Relaxed point defects in Ba2La3Si3O12F (P63/m)

Each is one defect in a periodic cell, named by the atoms that it adds and removes. Nearby atoms may have rearranged, and its site needn't be the most stable one. Unless it was free, the lattice is the bulk crystal's, which may come from another functional.

La in place of one F atom (Ba8F3La13O48Si12, charge -1, atomic moments summing to 0.7 μB), loosely relaxed in r2SCAN:
84
Lattice="4.9683 -8.6054 0 -4.9683 -8.6054 0 0 0 -14.7902" pbc="T T T"
La -0.008 -17.187 -14.704
Ba 0.001 -5.74 -14.73
O 0.747 -14.541 -14.181
O -3.115 -10.565 -14.152
O 2.32 -9.274 -14.185
O -1.677 -12.632 -13.094
O 1.839 -12.331 -13.084
O -0.166 -9.445 -13.125
Si 1.327 -8.801 -12.959
Si 1.655 -13.948 -12.94
Si -2.986 -11.668 -12.932
O 1.257 -7.182 -12.877
O -1.878 -6.091 -12.866
O 0.628 -3.951 -12.852
La -2.351 -8.522 -12.763
La 3.599 -6.379 -12.775
La -1.24 -2.32 -12.771
O 0.759 -14.2 -11.583
O -2.75 -10.768 -11.577
O 1.972 -9.449 -11.589
Ba 0 -11.464 -11.139
Ba -0.003 -5.741 -10.993
O 2.824 -6.474 -10.458
O -2.056 -7.807 -10.444
O -0.77 -2.906 -10.445
La 1.171 -15.03 -9.258
La -3.671 -10.706 -9.256
La 2.504 -8.684 -9.271
O -0.61 -13.28 -9.227
O 1.87 -11.094 -9.221
O -1.268 -10.041 -9.216
Si -1.235 -8.429 -9.161
O 0.285 -7.841 -9.169
Si 2.946 -5.455 -9.17
O -1.96 -4.933 -9.176
O 1.673 -4.439 -9.174
Si -1.716 -3.322 -9.166
F -4.967 -8.604 -8.762
O -2.07 -7.851 -7.876
O 2.865 -6.467 -7.886
O -0.8 -2.895 -7.877
Ba -0.001 -11.478 -7.401
Ba -0.002 -5.736 -7.388
O 0.793 -14.371 -6.883
O -2.912 -10.709 -6.87
O 2.113 -9.342 -6.888
Si 1.702 -13.915 -5.598
O -1.681 -12.74 -5.602
O 1.941 -12.3 -5.603
Si -2.964 -11.732 -5.591
O -0.259 -9.378 -5.608
Si 1.262 -8.784 -5.604
La -2.473 -8.532 -5.555
La 3.658 -6.478 -5.56
La -1.188 -2.201 -5.56
F -0.001 -0.002 -5.592
O 1.264 -7.17 -5.537
O -1.867 -6.118 -5.528
O 0.609 -3.937 -5.525
O 0.754 -14.318 -4.318
O -2.834 -10.717 -4.303
O 2.079 -9.411 -4.323
Ba 0.006 -11.464 -3.775
Ba 0.004 -5.752 -3.626
O -2.035 -7.823 -3.168
O 2.799 -6.45 -3.193
O -0.772 -2.938 -3.179
F 4.95 -8.585 -2.562
La 1.234 -14.949 -1.978
La -3.63 -10.808 -1.976
La 2.405 -8.678 -1.976
O -0.596 -13.277 -1.92
O 1.875 -11.095 -1.9
O -1.282 -10.056 -1.88
Si -1.319 -8.436 -1.815
Si 3 -5.529 -1.844
Si -1.668 -3.254 -1.833
O 0.186 -7.809 -1.708
O -1.868 -4.873 -1.722
O 1.701 -4.543 -1.707
O -2.275 -7.925 -0.575
O 3.087 -6.625 -0.616
O -0.752 -2.675 -0.592
Ba 0.01 -11.487 -0.042

La in place of one F atom (Ba8F3La13O48Si12, charge -3, atomic moments summing to 0.6 μB), loosely relaxed in r2SCAN:
84
Lattice="4.9683 -8.6054 0 -4.9683 -8.6054 0 0 0 -14.7902" pbc="T T T"
Ba -0.003 -11.508 -14.738
O -2.66 -10.906 -14.263
O 1.905 -9.358 -14.293
O 0.769 -14.29 -14.225
La -0.078 -16.897 -14.123
O 1.979 -12.267 -12.996
La -2.536 -8.636 -12.965
La -1.196 -2.08 -13.046
Si 1.704 -13.878 -12.924
Si -2.918 -11.756 -12.889
O -0.311 -9.392 -12.896
Si 1.199 -8.777 -12.924
O 1.218 -7.159 -12.871
O -1.892 -6.121 -12.91
O 0.66 -3.966 -12.905
O -1.599 -12.709 -12.783
La 3.61 -6.349 -12.627
O -2.803 -10.787 -11.566
O 1.945 -9.403 -11.595
O 0.845 -14.089 -11.529
Ba 0.04 -11.426 -11.095
Ba -0.075 -5.716 -11.062
O -2.131 -7.841 -10.45
O -0.79 -2.845 -10.47
O 2.803 -6.517 -10.351
La 1.174 -15.026 -9.302
La -3.695 -10.687 -9.314
La 2.477 -8.692 -9.294
O -0.639 -13.283 -9.185
O 1.865 -11.089 -9.182
O -1.277 -10.042 -9.188
Si -1.266 -8.426 -9.188
O 0.256 -7.832 -9.212
O -1.95 -4.91 -9.187
O 1.644 -4.429 -9.176
Si -1.704 -3.295 -9.189
Si 2.914 -5.447 -9.112
F 4.94 -8.581 -8.762
O -2.06 -7.831 -7.878
O -0.794 -2.884 -7.886
O 2.802 -6.419 -7.803
Ba -0.012 -11.485 -7.354
Ba -0.012 -5.749 -7.399
O 0.787 -14.355 -6.853
O 2.092 -9.371 -6.864
O -2.877 -10.71 -6.847
Si 1.701 -13.932 -5.556
Si 1.265 -8.808 -5.564
O 0.61 -3.93 -5.551
F -0.008 -0.013 -5.621
O -1.685 -12.734 -5.532
O 1.93 -12.312 -5.538
Si -2.964 -11.712 -5.549
O -0.252 -9.415 -5.547
La -2.475 -8.549 -5.533
O 1.254 -7.194 -5.532
La 3.662 -6.488 -5.523
O -1.858 -6.118 -5.532
La -1.183 -2.209 -5.541
O 0.769 -14.385 -4.28
O -2.883 -10.697 -4.265
O 2.115 -9.41 -4.293
Ba -0.02 -11.507 -3.699
Ba 0.06 -5.727 -3.678
O -2.048 -7.879 -3.208
O 2.854 -6.482 -3.201
O -0.793 -2.88 -3.18
F 4.95 -8.578 -2.54
O 0.336 -7.865 -2.014
O -1.948 -4.986 -2.008
O -0.571 -13.344 -1.87
O 1.887 -11.155 -1.855
O -1.243 -10.044 -1.858
La 2.492 -8.742 -1.91
Si -1.193 -8.429 -1.913
La -3.73 -6.472 -1.873
Si -1.693 -3.382 -1.899
Si 2.992 -5.546 -1.85
O 1.717 -4.533 -1.795
La -3.688 -10.729 -1.729
O -1.892 -7.723 -0.625
O 2.955 -6.629 -0.61
O -0.752 -3.132 -0.593
Ba -0.001 -5.786 -0.007

La in place of one O atom (Ba8F4La13O47Si12, charge +1, atomic moments summing to 1.3 μB), relaxed in r2SCAN:
84
Lattice="4.9683 -8.6054 0 -4.9683 -8.6054 0 0 0 -14.7902" pbc="T T T"
Ba 0.082 -5.68 -14.779
Ba -0.152 -11.53 -14.736
O 0.74 -14.36 -14.231
O 2.162 -9.31 -14.157
O 0.595 -3.649 -13.008
Si 1.679 -13.955 -12.944
O 1.793 -12.324 -12.888
Si -2.854 -11.579 -12.871
O -0.223 -9.368 -12.906
Si 1.28 -8.742 -12.894
O 1.257 -7.123 -12.889
La 3.668 -6.491 -12.893
O -1.814 -6.026 -12.948
O -1.744 -12.822 -12.772
La 3.605 -10.876 -12.769
F -0.047 -0.134 -12.809
La -2.32 -8.421 -12.562
O 0.843 -14.541 -11.653
O 2.073 -9.323 -11.57
O -2.749 -10.75 -11.419
Ba -0.008 -11.462 -11.057
Ba 0.105 -5.612 -11.036
O 2.925 -6.502 -10.503
O -0.768 -2.866 -10.48
O -1.978 -7.706 -10.404
La 1.231 -14.991 -9.187
O -0.528 -13.296 -9.222
O 1.905 -11.06 -9.184
La -3.613 -10.728 -9.228
O -1.173 -9.949 -9.207
F -4.907 -8.598 -9.229
La 2.501 -8.634 -9.217
Si 3.033 -5.495 -9.207
O -1.907 -4.902 -9.183
O 1.759 -4.475 -9.178
Si -1.683 -3.289 -9.179
Si -1.161 -8.347 -9.128
O 0.332 -7.704 -9.128
O -2.046 -7.802 -7.866
O 2.972 -6.522 -7.925
O -0.739 -2.886 -7.893
Ba -0.006 -11.442 -7.399
Ba 0.095 -5.647 -7.349
O -2.843 -10.762 -6.971
O 0.807 -14.534 -6.795
O 2.18 -9.282 -6.821
O -1.66 -12.848 -5.705
O 1.837 -12.309 -5.673
Si -2.838 -11.738 -5.677
Si 1.694 -13.927 -5.556
La 3.663 -10.846 -5.62
O -0.23 -9.303 -5.624
La -2.434 -8.482 -5.614
Si 1.289 -8.738 -5.549
O 1.314 -7.119 -5.515
La 3.711 -6.559 -5.536
O -1.835 -6.059 -5.539
F 0.071 -0.151 -5.41
O 0.688 -3.763 -5.286
O -2.454 -10.672 -4.479
O 0.811 -14.296 -4.223
O 2.05 -9.384 -4.242
Ba 0.033 -11.442 -3.74
Ba -0.114 -5.974 -3.63
O -1.148 -3.071 -3.311
O -2.135 -7.842 -3.143
O 2.99 -6.658 -3.143
La 1.106 -2.536 -2.738
F 4.938 -8.643 -2.151
O 1.595 -4.689 -2.044
La 1.128 -14.958 -1.865
O -0.68 -13.276 -1.893
Si 2.954 -5.585 -1.907
O 1.727 -11.112 -1.766
La 2.419 -8.726 -1.806
Si -1.441 -8.519 -1.816
O 0.133 -8.084 -1.772
Si -1.841 -3.309 -1.838
O -1.721 -10.124 -1.737
O -1.988 -4.918 -1.646
O -0.794 -2.64 -0.754
O 2.86 -6.53 -0.563
O -2.264 -7.883 -0.528
La -3.843 -9.747 -0.143

La in place of one O atom (Ba8F4La13O47Si12, charge +3), loosely relaxed in r2SCAN:
84
Lattice="4.9683 -8.6054 0 -4.9683 -8.6054 0 0 0 -14.7902" pbc="T T T"
Ba -0.152 -11.529 -14.774
Ba 0.099 -5.547 -14.752
O 0.7 -14.338 -14.242
O 2.368 -9.206 -14.114
O 0.605 -3.348 -13.181
Si 1.66 -13.934 -12.969
O -0.115 -9.404 -12.988
O -1.816 -5.981 -12.978
O 1.782 -12.297 -12.93
Si -2.797 -11.479 -12.87
F -4.738 -8.716 -12.924
Si 1.349 -8.695 -12.918
O 1.219 -7.083 -12.907
La 3.665 -6.467 -12.876
O -1.811 -12.803 -12.811
La 3.529 -10.876 -12.588
La -2.142 -8.363 -12.588
O 0.828 -14.48 -11.664
O 2.119 -9.229 -11.557
O -2.712 -10.653 -11.448
Ba -0.005 -11.5 -11.055
Ba 0.151 -5.609 -10.989
O -1.883 -7.641 -10.455
O 2.946 -6.452 -10.502
O -0.701 -2.934 -10.474
O -1.121 -9.919 -9.273
F -4.897 -8.603 -9.295
La 1.254 -15 -9.189
O -0.482 -13.291 -9.18
O 1.964 -11.038 -9.237
La -3.569 -10.697 -9.222
La 2.519 -8.588 -9.182
Si -1.121 -8.319 -9.158
Si 3.066 -5.47 -9.182
O 1.801 -4.437 -9.164
Si -1.646 -3.298 -9.164
O 0.361 -7.654 -9.098
O -1.884 -4.903 -9.139
O -2.059 -7.832 -7.915
O 2.991 -6.514 -7.914
O -0.701 -2.86 -7.895
Ba 0.023 -11.372 -7.422
Ba 0.131 -5.63 -7.306
O -2.789 -10.745 -6.996
O 2.188 -9.258 -6.799
O 0.859 -14.733 -6.743
O -1.628 -12.886 -5.783
O 1.82 -12.376 -5.754
Si -2.762 -11.743 -5.726
La 3.611 -10.873 -5.672
La -2.444 -8.482 -5.667
O -0.234 -9.265 -5.627
Si 1.706 -13.987 -5.55
Si 1.285 -8.717 -5.529
O 1.33 -7.101 -5.477
La 3.721 -6.586 -5.527
O -1.804 -6.089 -5.482
O 0.746 -3.687 -5.249
F 0.108 -0.305 -5.198
O -2.332 -10.703 -4.513
O 0.808 -14.282 -4.205
O 2.022 -9.387 -4.217
Ba 0.093 -11.487 -3.786
Ba -0.152 -6.103 -3.56
O -1.206 -3.174 -3.391
O 2.908 -6.643 -3.11
O -2.249 -7.913 -3.045
La 1.039 -2.538 -3.015
O 1.577 -4.567 -2.062
F -0.075 -0.129 -2.013
La 1.068 -14.959 -1.873
O -0.703 -13.262 -1.911
Si 2.905 -5.528 -1.908
Si -1.851 -3.379 -1.9
La 2.306 -8.693 -1.802
O 1.768 -11.117 -1.74
Si -1.653 -8.636 -1.705
O -2.015 -4.977 -1.657
O -2.108 -10.22 -1.615
O -0.048 -8.347 -1.613
O -0.7 -2.773 -0.882
O 2.755 -6.448 -0.553
O -2.507 -8.011 -0.418
La -4.127 -9.863 -0.093

La in place of one O atom (Ba8F4La13O47Si12, charge -1), loosely relaxed in r2SCAN:
84
Lattice="4.9683 -8.6054 0 -4.9683 -8.6054 0 0 0 -14.7902" pbc="T T T"
Ba -0.086 -11.523 -14.76
Ba 0.065 -5.569 -14.773
O 0.765 -14.354 -14.219
O 2.113 -9.315 -14.184
La 3.646 -6.461 -12.97
Si 1.671 -13.933 -12.912
O -1.753 -12.743 -12.915
Si -2.973 -11.564 -12.917
O -0.247 -9.381 -12.906
Si 1.256 -8.748 -12.909
O 1.242 -7.127 -12.914
O -1.836 -6.023 -12.914
O 1.771 -12.31 -12.841
La 3.643 -10.889 -12.752
O 0.585 -3.827 -12.821
La -2.38 -8.455 -12.704
F 4.958 -8.615 -12.611
O 0.8 -14.489 -11.632
O 2.04 -9.317 -11.575
O -2.736 -10.761 -11.447
Ba -0.058 -11.475 -11.084
Ba 0.065 -5.69 -11.033
O 2.902 -6.514 -10.522
O -2.018 -7.78 -10.425
O -0.752 -2.869 -10.42
La 1.209 -15.021 -9.217
O -0.557 -13.313 -9.229
O 1.888 -11.08 -9.201
La -3.613 -10.768 -9.25
O -1.185 -10.003 -9.181
La 2.499 -8.669 -9.24
F -4.914 -8.629 -9.189
Si 3.013 -5.525 -9.214
O -1.938 -4.916 -9.174
O 1.729 -4.519 -9.164
Si -1.191 -8.398 -9.147
O 0.313 -7.77 -9.139
Si -1.694 -3.302 -9.149
O -2.05 -7.828 -7.873
O 2.979 -6.57 -7.944
O -0.782 -2.906 -7.845
Ba 0.04 -11.511 -7.388
Ba 0.038 -5.696 -7.354
O -2.825 -10.791 -6.994
O 0.822 -14.476 -6.831
O 2.211 -9.322 -6.818
O -1.675 -12.913 -5.773
Si -2.856 -11.802 -5.719
O 1.935 -12.364 -5.592
O -0.196 -9.395 -5.64
Si 1.301 -8.77 -5.565
F -4.865 -8.731 -5.556
La -2.378 -8.549 -5.586
Si 1.71 -13.982 -5.545
O 1.274 -7.155 -5.547
La 3.691 -6.587 -5.522
O -1.839 -6.154 -5.503
O 0.657 -3.842 -5.45
La -1.231 -2.243 -5.506
O -2.451 -10.771 -4.517
O 0.779 -14.383 -4.256
O 2.083 -9.365 -4.248
Ba 0.068 -11.524 -3.739
Ba -0.026 -5.756 -3.629
O 2.803 -6.496 -3.198
O -2.177 -7.95 -3.087
O -0.911 -2.953 -3.125
La -3.584 -10.684 -2.518
F 4.74 -8.431 -2.453
O 1.671 -4.448 -1.986
O -0.603 -13.324 -1.906
O -1.156 -10.082 -1.877
Si 2.928 -5.472 -1.918
La 1.155 -15.049 -1.84
O 1.806 -11.061 -1.822
La 2.351 -8.637 -1.823
Si -1.327 -8.482 -1.767
O 0.147 -7.753 -1.765
O -2.024 -4.936 -1.815
Si -1.784 -3.31 -1.775
O 2.809 -6.445 -0.593
O -2.17 -7.991 -0.43
O -1.007 -2.968 -0.372
La -4.308 -9.668 -0.19

La in place of one O atom (Ba8F4La13O47Si12, charge -3), loosely relaxed in r2SCAN:
84
Lattice="4.9683 -8.6054 0 -4.9683 -8.6054 0 0 0 -14.7902" pbc="T T T"
Ba -0.075 -11.445 -14.723
O 0.781 -14.066 -14.224
O 1.83 -9.424 -14.23
La 3.704 -6.465 -13.052
O -1.794 -12.72 -12.992
O 1.278 -7.132 -12.951
Si 1.689 -13.832 -12.883
Si -3.09 -11.586 -12.944
Si 1.198 -8.749 -12.888
O -1.855 -5.989 -12.92
La -1.26 -2.21 -12.877
O 0.561 -3.986 -12.769
O 1.831 -12.23 -12.697
O -0.323 -9.302 -12.72
La -2.484 -8.41 -12.731
F 4.945 -8.598 -12.337
O 0.796 -14.451 -11.641
O 2.073 -9.286 -11.601
O -2.796 -10.829 -11.437
Ba -0.135 -11.489 -11.109
Ba 0.051 -5.75 -11.05
O 2.916 -6.536 -10.507
O -2.063 -7.798 -10.392
O -0.773 -2.812 -10.422
La -3.64 -10.788 -9.278
La 2.515 -8.698 -9.289
La 1.197 -15.029 -9.235
O -0.582 -13.319 -9.207
O 1.85 -11.104 -9.222
O -1.215 -10.026 -9.172
O 0.312 -7.826 -9.156
Si 2.997 -5.55 -9.201
O -1.947 -4.922 -9.219
O 1.706 -4.551 -9.161
Si -1.717 -3.305 -9.183
F -4.909 -8.631 -9.096
Si -1.206 -8.421 -9.141
O 2.958 -6.588 -7.928
O -0.825 -2.936 -7.854
O -2.015 -7.829 -7.844
Ba 0.041 -11.509 -7.376
Ba 0.017 -5.734 -7.385
O -2.813 -10.805 -6.992
O 0.838 -14.452 -6.856
O 2.164 -9.374 -6.848
O -1.667 -12.91 -5.747
Si -2.868 -11.817 -5.719
O 1.926 -12.368 -5.569
O -0.195 -9.422 -5.592
Si 1.308 -8.797 -5.569
F -4.863 -8.745 -5.626
O 1.267 -7.181 -5.569
Si 1.705 -13.989 -5.541
La -2.378 -8.551 -5.549
La 3.701 -6.604 -5.48
O -1.835 -6.146 -5.504
O 0.651 -3.892 -5.519
La -1.225 -2.256 -5.505
O -2.533 -10.789 -4.496
O 0.762 -14.424 -4.282
O 2.148 -9.362 -4.28
Ba 0.058 -11.558 -3.714
Ba 0.015 -5.744 -3.631
O 2.809 -6.438 -3.224
O -0.882 -2.951 -3.154
O -2.117 -7.965 -3.124
F 4.774 -8.412 -2.573
La -3.58 -10.602 -2.431
O 1.697 -4.406 -1.968
O -0.586 -13.305 -1.885
O 1.826 -11.093 -1.864
O -1.12 -10.061 -1.89
O 0.265 -7.776 -1.887
Si 2.948 -5.444 -1.921
O -1.981 -4.97 -1.898
La 2.464 -8.689 -1.758
Si -1.228 -8.45 -1.806
Si -1.766 -3.348 -1.811
La 1.185 -15.119 -1.688
O 2.823 -6.442 -0.615
O -1.956 -7.837 -0.465
O -1.012 -3.054 -0.395
La -4.271 -9.554 -0.069
Ba 0.042 -5.612 -0.009

La in place of one O atom (Ba8F4La13O47Si12, charge +2, atomic moments summing to 0.6 μB), relaxed in r2SCAN:
84
Lattice="4.9683 -8.6054 0 -4.9683 -8.6054 0 0 0 -14.7902" pbc="T T T"
Ba 0.094 -5.636 -14.771
Ba -0.149 -11.537 -14.741
O 0.725 -14.33 -14.248
O 2.21 -9.303 -14.144
O 0.59 -3.542 -13.056
Si 1.676 -13.963 -12.96
F -4.845 -8.719 -13.024
O -1.812 -6.029 -12.983
O 1.796 -12.332 -12.87
Si -2.837 -11.538 -12.879
O -0.203 -9.359 -12.923
Si 1.298 -8.724 -12.904
O 1.258 -7.107 -12.904
La 3.665 -6.471 -12.895
O -1.765 -12.805 -12.765
La 3.564 -10.885 -12.688
La -2.273 -8.396 -12.567
O 0.853 -14.582 -11.677
O 2.095 -9.285 -11.57
O -2.75 -10.682 -11.449
Ba -0.013 -11.452 -11.051
Ba 0.126 -5.606 -11.03
O 2.928 -6.485 -10.512
O -0.745 -2.873 -10.467
O -1.919 -7.682 -10.433
F -4.895 -8.593 -9.289
La 1.248 -14.985 -9.19
O -0.506 -13.291 -9.229
O 1.925 -11.048 -9.196
La -3.598 -10.714 -9.224
O -1.159 -9.938 -9.22
La 2.51 -8.613 -9.198
Si 3.05 -5.483 -9.211
O -1.888 -4.897 -9.171
O 1.779 -4.456 -9.183
Si -1.668 -3.285 -9.162
Si -1.142 -8.334 -9.133
O 0.347 -7.683 -9.1
O -2.062 -7.808 -7.89
O 2.989 -6.513 -7.931
O -0.726 -2.873 -7.879
Ba 0.015 -11.428 -7.404
Ba 0.117 -5.63 -7.324
O -2.849 -10.75 -6.974
O 0.823 -14.559 -6.788
O 2.198 -9.267 -6.804
O -1.655 -12.853 -5.735
O 1.85 -12.315 -5.675
Si -2.809 -11.727 -5.688
Si 1.702 -13.933 -5.553
La 3.658 -10.834 -5.611
O -0.233 -9.279 -5.637
La -2.437 -8.47 -5.632
Si 1.288 -8.724 -5.544
O 1.326 -7.106 -5.502
La 3.718 -6.561 -5.536
O -1.826 -6.068 -5.524
F 0.081 -0.163 -5.334
O 0.721 -3.708 -5.206
O -2.391 -10.666 -4.493
O 0.811 -14.289 -4.22
O 2.023 -9.384 -4.226
Ba 0.065 -11.453 -3.757
Ba -0.143 -6.041 -3.608
O -1.118 -3.066 -3.291
O -2.193 -7.872 -3.089
O 2.981 -6.674 -3.135
La 1.164 -2.592 -2.83
F 4.87 -8.63 -2.07
O 1.57 -4.709 -2.058
La 1.084 -14.973 -1.874
O -0.707 -13.265 -1.907
Si 2.941 -5.591 -1.911
Si -1.849 -3.345 -1.851
O 1.736 -11.123 -1.76
La 2.364 -8.716 -1.805
Si -1.531 -8.564 -1.756
O -1.804 -10.176 -1.714
O 0.042 -8.127 -1.669
O -2.004 -4.954 -1.678
O -0.796 -2.731 -0.737
O 2.841 -6.518 -0.558
O -2.429 -8.007 -0.471
La -4.005 -9.891 -0.198

La in place of one O atom (Ba8F4La13O47Si12, charge +4, atomic moments summing to 0.5 μB), loosely relaxed in r2SCAN:
84
Lattice="4.9683 -8.6054 0 -4.9683 -8.6054 0 0 0 -14.7902" pbc="T T T"
Ba -0.066 -11.507 -14.775
O 0.697 -14.311 -14.246
O 2.236 -9.276 -14.129
O 0.645 -3.395 -13.24
Si 1.649 -13.931 -12.967
O -0.241 -9.342 -12.972
F -4.796 -8.761 -13.04
O -1.8 -5.922 -12.988
O 1.735 -12.299 -12.866
Si 1.263 -8.707 -12.923
O 1.224 -7.091 -12.907
La 3.667 -6.526 -12.898
O -1.743 -12.793 -12.764
Si -2.834 -11.631 -12.737
La 3.494 -10.867 -12.63
La -2.252 -8.228 -12.559
O 0.87 -14.634 -11.704
O 2.053 -9.275 -11.582
O -2.766 -10.563 -11.545
Ba 0.004 -11.414 -11.029
Ba 0.137 -5.647 -10.978
O 2.943 -6.455 -10.543
O -0.713 -2.935 -10.52
O -1.862 -7.617 -10.445
F -4.882 -8.596 -9.364
O -1.187 -9.922 -9.283
La 1.256 -14.989 -9.163
O -0.468 -13.285 -9.234
O 1.967 -11.026 -9.241
La -3.597 -10.694 -9.202
La 2.536 -8.587 -9.196
Si 3.076 -5.458 -9.231
O -1.879 -4.894 -9.151
O 1.814 -4.416 -9.229
Si -1.644 -3.289 -9.191
Si -1.131 -8.324 -9.141
O 0.362 -7.692 -9.079
O 3.003 -6.497 -7.957
O -2.08 -7.838 -7.911
O -0.686 -2.843 -7.93
Ba 0.015 -11.372 -7.444
Ba 0.148 -5.631 -7.313
O -2.811 -10.747 -6.993
O 2.224 -9.232 -6.794
O 0.857 -14.751 -6.729
O -1.628 -12.896 -5.813
O 1.827 -12.385 -5.769
Si -2.755 -11.752 -5.729
La 3.613 -10.874 -5.688
O -0.216 -9.267 -5.643
La -2.42 -8.482 -5.648
Si 1.714 -13.996 -5.547
Si 1.298 -8.709 -5.529
O 1.341 -7.092 -5.476
La 3.721 -6.583 -5.518
O -1.793 -6.091 -5.483
O 0.752 -3.689 -5.236
F 0.148 -0.367 -5.069
O -2.304 -10.724 -4.513
O 0.82 -14.281 -4.196
O 2.03 -9.377 -4.211
Ba 0.113 -11.505 -3.779
Ba -0.137 -6.076 -3.57
O -1.182 -3.175 -3.375
O 2.921 -6.609 -3.089
La 1.043 -2.492 -3.056
O -2.257 -7.937 -3.023
O 1.592 -4.512 -2.032
La 1.062 -14.956 -1.868
O -0.687 -13.239 -1.88
Si 2.911 -5.493 -1.884
Si -1.843 -3.373 -1.889
F -0.068 -0.137 -1.882
La 2.312 -8.673 -1.806
O 1.782 -11.098 -1.748
Si -1.632 -8.618 -1.678
O -2.068 -10.216 -1.554
O -0.036 -8.301 -1.585
O -2.019 -4.966 -1.639
O -0.702 -2.746 -0.86
O 2.77 -6.428 -0.531
O -2.505 -8.027 -0.383
La -4.029 -9.967 -0.122
Ba 0.083 -5.646 -0.002

La in place of one O atom (Ba8F4La13O47Si12, charge -2, atomic moments summing to 0.5 μB), loosely relaxed in r2SCAN:
84
Lattice="4.9683 -8.6054 0 -4.9683 -8.6054 0 0 0 -14.7902" pbc="T T T"
Ba 0.034 -5.603 -14.779
Ba -0.051 -11.479 -14.749
O 0.763 -14.207 -14.198
O 2.01 -9.358 -14.201
O -1.766 -12.705 -12.958
La 3.657 -6.431 -13.011
Si 1.676 -13.88 -12.877
Si -3.038 -11.563 -12.933
Si 1.24 -8.753 -12.893
O 1.253 -7.134 -12.917
O -1.861 -6.027 -12.895
O 1.822 -12.266 -12.768
O -0.271 -9.363 -12.828
O 0.585 -3.924 -12.792
La -1.267 -2.249 -12.793
La -2.417 -8.461 -12.732
F 4.931 -8.572 -12.517
O 0.783 -14.43 -11.609
O 2.058 -9.311 -11.577
O -2.77 -10.782 -11.446
Ba -0.09 -11.484 -11.086
Ba 0.052 -5.718 -11.037
O 2.904 -6.517 -10.515
O -2.045 -7.794 -10.42
O -0.759 -2.855 -10.417
La -3.624 -10.78 -9.257
La 2.504 -8.681 -9.26
La 1.2 -15.023 -9.223
O -0.576 -13.313 -9.208
O 1.874 -11.091 -9.205
O -1.2 -10.016 -9.179
F -4.915 -8.632 -9.166
Si -1.204 -8.411 -9.151
Si 3 -5.536 -9.202
O -1.943 -4.922 -9.183
O 1.711 -4.535 -9.157
Si -1.703 -3.307 -9.157
O 0.306 -7.796 -9.15
O -2.044 -7.834 -7.867
O 2.963 -6.583 -7.937
O -0.796 -2.917 -7.846
Ba 0.043 -11.511 -7.386
Ba 0.029 -5.72 -7.363
O -2.812 -10.805 -6.995
O 0.828 -14.469 -6.843
O 2.188 -9.347 -6.831
O -1.669 -12.921 -5.766
Si -2.856 -11.816 -5.721
O 1.935 -12.374 -5.58
O -0.198 -9.41 -5.622
Si 1.301 -8.784 -5.566
F -4.865 -8.743 -5.633
La -2.383 -8.558 -5.572
O 1.271 -7.169 -5.551
Si 1.707 -13.993 -5.543
La 3.695 -6.599 -5.493
O -1.839 -6.16 -5.505
O 0.656 -3.867 -5.485
La -1.225 -2.25 -5.497
O -2.475 -10.79 -4.509
O 0.767 -14.411 -4.271
O 2.109 -9.368 -4.264
Ba 0.069 -11.556 -3.716
Ba -0.01 -5.735 -3.625
O 2.8 -6.455 -3.199
O -2.149 -7.967 -3.105
O -0.885 -2.963 -3.136
F 4.727 -8.461 -2.627
La -3.561 -10.625 -2.479
O 1.679 -4.408 -1.964
O -0.597 -13.314 -1.881
O -1.115 -10.071 -1.89
Si 2.928 -5.444 -1.906
La 1.152 -15.12 -1.755
O 1.829 -11.064 -1.847
La 2.408 -8.647 -1.81
Si -1.269 -8.468 -1.79
O 0.211 -7.755 -1.838
O -2.013 -4.948 -1.839
Si -1.767 -3.326 -1.786
O 2.79 -6.43 -0.592
O -2.04 -7.915 -0.441
O -1.003 -2.998 -0.377
La -4.334 -9.59 -0.163

La in place of one Ba atom (Ba7F4La13O48Si12, charge +1), relaxed in r2SCAN:
84
Lattice="4.9683 -8.6054 0 -4.9683 -8.6054 0 0 0 -14.7902" pbc="T T T"
O 0.744 -14.387 -14.284
O -2.866 -10.67 -14.293
O 2.119 -9.402 -14.292
O -1.559 -12.636 -13.122
O 1.787 -12.252 -13.13
O -0.231 -9.532 -13.114
Si 1.65 -13.892 -13.004
Si -2.911 -11.695 -13.006
Si 1.265 -8.842 -13.002
La -2.451 -8.524 -12.954
O 1.214 -7.229 -12.963
La 3.639 -6.458 -12.953
O -1.889 -6.037 -12.959
O 0.691 -3.948 -12.964
La -1.195 -2.232 -12.953
F 4.961 -8.612 -12.939
O 0.75 -14.298 -11.69
O -2.82 -10.708 -11.695
O 2.074 -9.419 -11.694
Ba 0.001 -11.475 -11.104
Ba 0.004 -5.74 -11.076
O -2.08 -7.857 -10.575
O 2.876 -6.48 -10.575
O -0.796 -2.883 -10.578
La 1.207 -15.002 -9.252
La -3.655 -10.757 -9.255
La 2.454 -8.669 -9.252
Si -1.278 -8.441 -9.257
Si 2.981 -5.496 -9.254
Si -1.699 -3.281 -9.256
F 0.002 -0.002 -9.312
O -0.577 -13.304 -9.241
O 1.875 -11.062 -9.242
O -1.295 -10.06 -9.244
O 0.246 -7.848 -9.247
O -1.944 -4.898 -9.241
O 1.705 -4.474 -9.244
O -2.124 -7.849 -7.976
O 2.892 -6.525 -7.974
O -0.762 -2.838 -7.978
Ba 0 -11.474 -7.376
Ba 0.005 -5.742 -7.415
O 0.79 -14.391 -6.819
O -2.914 -10.7 -6.822
O 2.132 -9.335 -6.82
O -1.706 -12.742 -5.559
O 1.955 -12.32 -5.561
O -0.24 -9.361 -5.556
La -2.458 -8.559 -5.555
La 3.677 -6.459 -5.552
La -1.208 -2.195 -5.555
Si 1.713 -13.937 -5.534
Si -2.985 -11.724 -5.535
Si 1.281 -8.763 -5.532
F -4.965 -8.605 -5.456
O 1.303 -7.143 -5.512
O -1.863 -6.161 -5.517
O 0.57 -3.911 -5.519
O 0.793 -14.324 -4.221
O -2.863 -10.732 -4.222
O 2.081 -9.366 -4.221
Ba 0.001 -11.477 -3.745
Ba 0.001 -5.734 -3.669
O -2.136 -7.988 -3.093
O 3.029 -6.463 -3.088
O -0.879 -2.77 -3.094
La 1.203 -15.03 -1.86
La -3.675 -10.745 -1.863
La 2.476 -8.658 -1.863
O 0.262 -7.832 -1.866
O -1.944 -4.918 -1.858
O 1.687 -4.468 -1.862
Si -1.241 -8.469 -1.802
Si 2.993 -5.448 -1.795
Si -1.744 -3.297 -1.8
F 0.002 -0.006 -1.754
O -0.609 -13.16 -1.69
O 1.77 -11.159 -1.702
O -1.153 -10.099 -1.701
O -2.07 -7.847 -0.525
O 2.864 -6.481 -0.522
O -0.788 -2.886 -0.526
La 0.002 -11.461 -0.015
Ba 0.004 -5.741 -0.032
